Relaxed point defects in ZrTi2Ru3 (Cmmm)

Each is one defect in a periodic cell, named by the atoms that it adds and removes. Nearby atoms may have rearranged, and its site needn't be the most stable one. Unless it was free, the lattice is the bulk crystal's, which may come from another functional.

One Zr vacancy (Ru27Ti18Zr8), relaxed in r2SCAN:
53
Lattice="-6.6576 -6.6361 0 6.6576 -6.6361 0 0 0 9.4144" pbc="T T T"
Ti -2.145 -11.091 0
Ti 2.145 -11.091 0
Ti 0 -8.904 0
Zr -2.236 -6.636 0
Zr 2.236 -6.636 0
Ti 0 -4.369 0
Ti -2.145 -2.181 0
Ti 2.145 -2.181 0
Ru 0 -10.975 1.564
Ru -2.225 -8.924 1.563
Ru 2.225 -8.924 1.563
Ru -4.432 -6.636 1.555
Ru 0 -6.636 1.565
Ru 4.432 -6.636 1.555
Ru -2.225 -4.349 1.563
Ru 2.225 -4.349 1.563
Ru 0 -2.297 1.564
Zr 0 0 3.018
Ti -2.212 -11.032 3.122
Ti 2.212 -11.032 3.122
Ti 0 -8.906 3.127
Zr -2.229 -6.636 3.132
Zr 2.229 -6.636 3.132
Ti 0 -4.366 3.127
Ti -2.212 -2.24 3.122
Ti 2.212 -2.24 3.122
Ru 0 -11.016 4.707
Ru -2.222 -8.921 4.707
Ru 2.222 -8.921 4.707
Ru -4.461 -6.636 4.707
Ru 0 -6.636 4.707
Ru 4.461 -6.636 4.707
Ru -2.222 -4.351 4.707
Ru 2.222 -4.351 4.707
Ru 0 -2.256 4.707
Ti -2.212 -11.032 6.292
Ti 2.212 -11.032 6.292
Ti 0 -8.906 6.287
Zr -2.229 -6.636 6.282
Zr 2.229 -6.636 6.282
Ti 0 -4.366 6.287
Ti -2.212 -2.24 6.292
Ti 2.212 -2.24 6.292
Zr 0 0 6.396
Ru 0 -6.636 7.85
Ru 0 -10.975 7.85
Ru -2.225 -8.924 7.852
Ru 2.225 -8.924 7.852
Ru -4.432 -6.636 7.859
Ru 4.432 -6.636 7.859
Ru -2.225 -4.349 7.852
Ru 2.225 -4.349 7.852
Ru 0 -2.297 7.85

One Ti vacancy (Ru27Ti17Zr9), relaxed in r2SCAN:
53
Lattice="-6.6576 -6.6361 0 6.6576 -6.6361 0 0 0 9.4144" pbc="T T T"
Zr 0 -13.247 0
Ti -2.168 -10.966 0
Ti 2.168 -10.966 0
Zr -2.147 -6.714 0
Zr 2.147 -6.714 0
Ti 0 -4.395 0
Ti -2.23 -2.256 0
Ti 2.23 -2.256 0
Ru 0 -11.004 1.586
Ru -2.259 -8.929 1.607
Ru 2.259 -8.929 1.607
Ru -4.426 -6.635 1.557
Ru 0 -6.578 1.615
Ru 4.426 -6.635 1.557
Ru -2.216 -4.367 1.559
Ru 2.216 -4.367 1.559
Ru 0 -2.277 1.564
Zr 0 -13.261 3.129
Ti -2.209 -11.014 3.125
Ti 2.209 -11.014 3.125
Ti 0 -8.885 3.064
Zr -2.216 -6.64 3.133
Zr 2.216 -6.64 3.133
Ti 0 -4.39 3.132
Ti -2.23 -2.255 3.129
Ti 2.23 -2.255 3.129
Ru 0 -10.982 4.707
Ru -2.212 -8.917 4.707
Ru 2.212 -8.917 4.707
Ru -4.438 -6.634 4.707
Ru 0 -6.641 4.707
Ru 4.438 -6.634 4.707
Ru -2.222 -4.358 4.707
Ru 2.222 -4.358 4.707
Ru 0 -2.277 4.707
Zr 0 -13.261 6.285
Ti -2.209 -11.014 6.289
Ti 2.209 -11.014 6.289
Zr -2.216 -6.64 6.281
Zr 2.216 -6.64 6.281
Ti 0 -4.39 6.282
Ti -2.23 -2.255 6.285
Ti 2.23 -2.255 6.285
Ti 0 -8.885 6.35
Ru 0 -11.004 7.828
Ru -2.259 -8.929 7.808
Ru 2.259 -8.929 7.808
Ru 0 -6.578 7.799
Ru -4.426 -6.635 7.857
Ru 4.426 -6.635 7.857
Ru -2.216 -4.367 7.855
Ru 2.216 -4.367 7.855
Ru 0 -2.277 7.85

One Ru vacancy (Ru26Ti18Zr9), relaxed in r2SCAN:
53
Lattice="-6.6576 -6.6361 0 6.6576 -6.6361 0 0 0 9.4144" pbc="T T T"
Ti 2.219 -11.007 0.023
Zr -6.559 -6.636 0.041
Zr -2.318 -6.636 0.041
Zr 2.219 -6.636 0.003
Ti 2.219 -2.265 0.023
Ru 0.001 -10.976 1.569
Ru -2.221 -8.932 1.569
Ru 2.219 -8.905 1.569
Ru -0.03 -6.636 1.569
Ru 4.469 -6.636 1.569
Ru 2.219 -4.368 1.569
Ru -2.221 -4.34 1.569
Ru 0.001 -2.296 1.569
Ti -2.201 -11.038 3.14
Ti 2.219 -11.007 3.115
Ti -0.018 -8.87 3.14
Zr -6.559 -6.636 3.097
Zr -2.318 -6.636 3.097
Zr 2.219 -6.636 3.135
Ti -0.018 -4.402 3.14
Ti 2.219 -2.265 3.115
Ti -2.201 -2.234 3.14
Ru 0.004 -10.991 4.703
Ru -2.223 -8.917 4.703
Ru 2.219 -8.911 4.703
Ru -4.438 -6.636 4.717
Ru -0.026 -6.636 4.692
Ru 4.465 -6.636 4.692
Ru -2.223 -4.355 4.703
Ru 2.219 -4.361 4.703
Ru 0.004 -2.281 4.703
Ti -2.209 -11.022 6.276
Ti 2.219 -11.003 6.276
Ti -0.01 -8.886 6.276
Zr -6.651 -6.636 6.276
Zr -2.226 -6.636 6.276
Zr 2.219 -6.636 6.276
Ti -0.01 -4.386 6.276
Ti -2.209 -2.25 6.276
Ti 2.219 -2.269 6.276
Ru 0.004 -10.991 7.85
Ru -2.223 -8.917 7.85
Ru 2.219 -8.911 7.85
Ru -4.438 -6.636 7.835
Ru -2.223 -4.355 7.85
Ru 2.219 -4.361 7.85
Ru 0.004 -2.281 7.85
Ru -0.026 -6.636 7.86
Ru 4.465 -6.636 7.86
Ti -2.201 -11.038 9.413
Ti -0.018 -8.87 9.413
Ti -0.018 -4.402 9.413
Ti -2.201 -2.234 9.413
